Relaxed structures: I4mm Pb2ZrTiO6(110) [perovskite (100)] on F-43m TiPtGe(100)

1 cell of Pb2ZrTiO6(110) on 2 of TiPtGe(100), with [1-1-1] along [001]; the film is strained by +4.5% and +1.3% in the plane and −1.8% along its normal. The learned potential PET-MAD placed the film on the substrate, for up to three pairs of terminations. DFT then relaxed up to 6 Å on each side of the interface, with the rest of the substrate held and the rest of the film rigid, and the same atoms of each slab alone.

The interface (16 Ge, 30 O, 10 Pb, 16 Pt, 21 Ti and 5 Zr atoms), relaxed in r2SCAN+rVV10:
98
Lattice="4.1981 4.1981 0 -4.1981 4.1981 0 0 0 56" pbc="T T F"
Pt -0.006 6.287 6.913
Ge 0 0.117 7.917
Ge -0.003 4.064 7.913
Ti -1.907 2.098 8.009
Ti 1.903 2.098 8.005
Pt -2.099 4.195 9.48
Pt 2.097 4.194 9.478
Ti 0 0.006 10.922
Ti 0 4.192 10.922
Ge -2.097 6.294 10.95
Ge 2.1 6.293 10.951
Pt 0 2.099 12.411
Pt 0 6.297 12.411
Ge 0 0 13.896
Ti -2.099 2.099 13.896
Ti 2.099 2.099 13.896
Ge 0 4.198 13.896
Pt -2.099 4.198 15.38
Pt 2.099 4.198 15.38
Ti 0 0 16.864
Ge -2.099 2.099 16.864
Ge 2.099 2.099 16.864
Ti 0 4.198 16.864
Pt 0 2.099 18.348
Pt 0 6.297 18.348
Ge 0 0 19.833
Ti -2.099 2.099 19.833
Ti 2.099 2.099 19.833
Ge 0 4.198 19.833
Pt -2.099 4.198 21.317
Pt 2.099 4.198 21.317
Ti 0 0 22.801
Ge -2.099 2.099 22.801
Ge 2.099 2.099 22.801
Ti 0 4.198 22.801
Pt 0 2.099 24.285
Pt 0 6.297 24.285
Ti 2.097 2.112 25.749
Ti -2.085 2.116 25.759
Ge -4.189 4.189 25.785
Ge 0.007 4.213 25.801
Pt -2.089 4.219 27.247
Pt 2.105 4.215 27.242
Pt 0.124 1.86 28.423
Ge -1.691 6.316 28.598
Ge 1.925 6.309 28.641
Ti 0.067 4.528 29.001
Ti 0.086 7.916 29.184
O 0.28 4.218 30.923
O 0.309 8.083 31.066
Zr 0.372 2.13 31.226
Ti 0.608 6.169 31.447
O -1.795 1.916 31.62
O -1.935 6.155 31.617
Pb -1.811 4.544 33.255
O 0.201 5.896 33.266
O 0.248 1.708 33.361
Pb 2.671 4.349 33.414
Ti 0.412 2.072 35.281
O 0.301 3.877 35.332
O -1.891 5.983 35.272
O 2.425 5.951 35.29
Zr 0.404 6.193 35.306
O 0.165 8.163 35.291
O 0.197 1.751 37.186
Pb 2.677 4.297 37.16
O 0.203 5.944 37.334
Pb -1.52 4.297 37.357
Zr 0.402 1.996 39.234
O 0.164 3.984 39.235
O -1.799 5.932 39.232
O 2.32 6.014 39.238
Ti 0.474 6.232 39.233
O 0.253 8.072 39.231
Pb -1.521 4.297 41.106
O 0.197 5.949 41.131
O 0.203 1.746 41.28
Pb 2.678 4.297 41.303
Ti 0.474 2.034 43.179
O 0.253 3.874 43.177
O 2.399 5.932 43.177
O -1.879 6.014 43.183
Zr 0.401 6.194 43.179
O 0.164 8.182 43.181
Pb 2.722 4.258 45.032
O 0.2 1.756 45.076
Pb -1.577 4.343 45.182
O 0.158 5.937 45.214
O 0.007 8.059 47.013
O -1.869 5.783 47.068
O -1.88 1.976 47.175
Zr 0.331 2.058 47.157
O 0.283 4.059 47.244
Ti 0.479 6.193 47.152
Pb 2.988 4.063 48.998
Pb -1.556 4.535 48.968
O 0.002 6.231 48.978
O 0.395 1.434 49.091

The strained slab of I4mm Pb2ZrTiO6(110) [perovskite (100)] alone (30 O, 10 Pb, 5 Ti and 5 Zr atoms), relaxed in r2SCAN+rVV10:
50
Lattice="4.1981 4.1981 0 -4.1981 4.1981 0 0 0 32" pbc="T T F"
O 0.282 3.989 7.121
O -1.723 6.003 7.112
O -1.856 1.889 7.187
Zr 0.485 2.001 7.202
O -3.838 3.877 7.167
Ti 0.492 6.236 7.284
Pb -1.529 4.181 8.675
O 0.268 6.003 9.045
O 0.293 1.816 9.136
Pb 2.721 4.298 9.19
O -1.749 1.754 11.061
Ti 0.533 2.07 11.106
O 0.348 3.89 11.109
O -3.992 3.996 11.066
O -1.836 6.062 11.134
Zr 0.443 6.206 11.108
O 0.244 1.77 12.979
Pb 2.724 4.316 12.954
O 0.25 5.963 13.128
Pb -1.474 4.316 13.151
O -1.832 1.835 15.031
Zr 0.448 2.015 15.027
O 0.211 4.003 15.029
O -1.752 5.95 15.025
Ti 0.521 6.25 15.027
O 0.3 8.091 15.025
Pb -1.474 4.316 16.899
O 0.244 5.968 16.925
O 0.25 1.765 17.074
Pb 2.724 4.316 17.096
O -1.752 1.752 18.971
Ti 0.521 2.052 18.973
O 0.3 3.892 18.97
O -3.987 4.003 18.975
O -1.832 6.033 18.977
Zr 0.448 6.213 18.973
Pb 2.769 4.276 20.826
O 0.247 1.775 20.87
Pb -1.53 4.362 20.976
O 0.204 5.955 21.008
O 0.053 8.078 22.807
O -1.822 5.802 22.862
Ti 0.526 6.212 22.946
O -1.834 1.995 22.968
Zr 0.378 2.077 22.95
O 0.329 4.078 23.038
Pb 3.034 4.082 24.792
Pb -1.509 4.553 24.762
O 0.049 6.249 24.771
O 0.441 1.453 24.885

The interface (16 Ge, 30 O, 10 Pb, 16 Pt, 21 Ti and 5 Zr atoms), relaxed in r2SCAN+rVV10:
98
Lattice="4.1981 4.1981 0 -4.1981 4.1981 0 0 0 56" pbc="T T F"
Pt -0.006 6.287 7.003
Ge 0 0.117 8.007
Ge -0.003 4.064 8.003
Ti -1.907 2.098 8.099
Ti 1.903 2.098 8.095
Pt -2.099 4.195 9.57
Pt 2.097 4.194 9.568
Ti 0 0.006 11.012
Ti 0 4.192 11.012
Ge -2.097 6.294 11.04
Ge 2.1 6.293 11.041
Pt 0 2.099 12.501
Pt 0 6.297 12.501
Ge 0 0 13.986
Ti -2.099 2.099 13.986
Ti 2.099 2.099 13.986
Ge 0 4.198 13.986
Pt -2.099 4.198 15.47
Pt 2.099 4.198 15.47
Ti 0 0 16.954
Ge -2.099 2.099 16.954
Ge 2.099 2.099 16.954
Ti 0 4.198 16.954
Pt 0 2.099 18.438
Pt 0 6.297 18.438
Ge 0 0 19.923
Ti -2.099 2.099 19.923
Ti 2.099 2.099 19.923
Ge 0 4.198 19.923
Pt -2.099 4.198 21.407
Pt 2.099 4.198 21.407
Ti 0 0 22.891
Ge -2.099 2.099 22.891
Ge 2.099 2.099 22.891
Ti 0 4.198 22.891
Pt 0 2.099 24.375
Pt 0 6.297 24.375
Ti -2.099 2.104 25.836
Ti 2.1 2.103 25.835
Ge -4.197 4.198 25.89
Ge 0.001 4.202 25.88
Pt -2.096 4.199 27.333
Pt 2.098 4.206 27.33
Ge -1.999 6.306 28.628
Ge 1.989 6.304 28.644
Ti -0.002 4.51 29.075
Ti -0.005 8.054 29.181
Pt -0.004 2.08 29.822
O -0.011 4.477 31.026
O -0.014 7.979 31.162
Pb -1.85 6.247 31.492
Pb 1.923 6.242 31.531
O -0.052 1.884 33.162
O 2.115 3.994 33.192
O -2.209 4.065 33.216
Zr 0.091 4.146 33.197
Ti -4.107 4.226 33.209
O -0.06 6.164 33.457
O 4.055 4.054 35.099
Pb -1.764 6.421 35.118
O -0.118 3.958 35.239
Pb -1.827 2.275 35.296
O -0.152 2.01 37.144
O -2.116 3.957 37.14
O 2.003 4.04 37.146
Zr -4.113 4.22 37.142
Ti 0.158 4.257 37.142
O -0.064 6.097 37.139
Pb -1.838 2.323 39.014
O -0.119 3.975 39.04
Pb -1.837 6.52 39.211
O -0.113 8.168 39.188
O -0.064 1.899 41.085
O -2.195 4.04 41.092
O 2.083 3.957 41.086
Zr 0.085 4.22 41.088
Ti -4.04 4.257 41.088
O -0.152 6.208 41.089
Pb -1.838 6.521 42.96
O -0.119 8.173 42.986
O -0.113 3.97 43.134
Pb -1.837 2.322 43.157
O -0.17 1.997 45.048
O -2.115 3.955 45.036
O 1.996 4.071 44.987
Zr -4.12 4.206 45.011
Ti 0.171 4.284 45.006
O -0.008 6.098 44.99
Pb -1.831 2.294 46.91
O -0.085 4.027 46.974
O -0.08 8.217 47.07
Pb -1.911 6.404 47.461
Ti -4.055 4.252 48.831
Zr 0.109 4.226 48.908
O 0.007 1.896 48.95
O 2.105 4.033 48.987
O -2.208 4.111 48.953
O -0.076 6.214 48.992

The strained slab of I4mm Pb2ZrTiO6(110) [perovskite (100)] alone (30 O, 10 Pb, 5 Ti and 5 Zr atoms), relaxed in r2SCAN+rVV10:
50
Lattice="4.1981 4.1981 0 -4.1981 4.1981 0 0 0 32" pbc="T T F"
O -0.424 4.212 7.129
Pb -1.984 2.596 7.229
Pb -1.509 6.434 7.244
O 0.177 7.996 7.235
O 0.109 1.934 9.029
O 2.218 4.101 8.962
Zr 0.216 4.137 9.053
Ti -4.074 4.286 9.055
O -0.248 6.142 9.147
O -2.192 3.835 9.2
Pb -1.68 6.392 11.041
O -0.103 8.155 10.995
O -0.125 4.041 11.129
Pb -1.841 2.376 11.173
O -0.135 2.035 13.032
O -2.098 3.983 13.029
O 2.02 4.066 13.034
Zr -4.096 4.246 13.03
Ti 0.175 4.283 13.03
O -0.046 6.123 13.028
Pb -1.82 2.348 14.902
O -0.102 4 14.928
Pb -1.82 6.546 15.1
O -0.096 8.194 15.077
O -0.046 1.925 16.974
O 2.1 3.983 16.974
O -2.178 4.066 16.98
Zr 0.102 4.246 16.976
Ti -4.023 4.283 16.976
O -0.135 6.233 16.978
Pb -1.82 6.546 18.848
O -0.102 8.198 18.874
Pb -1.82 2.348 19.045
O -0.096 3.996 19.023
O -0.153 2.023 20.937
O -2.098 3.981 20.924
O 2.014 4.097 20.875
Zr -4.102 4.232 20.899
Ti 0.189 4.309 20.894
O 0.009 6.124 20.879
Pb -1.813 2.32 22.799
O -0.068 4.052 22.863
O -0.063 8.243 22.958
Pb -1.894 6.43 23.35
Ti -4.038 4.278 24.72
O 0.024 1.921 24.839
O -2.191 4.137 24.842
Zr 0.127 4.251 24.796
O 2.122 4.059 24.875
O -0.058 6.239 24.881
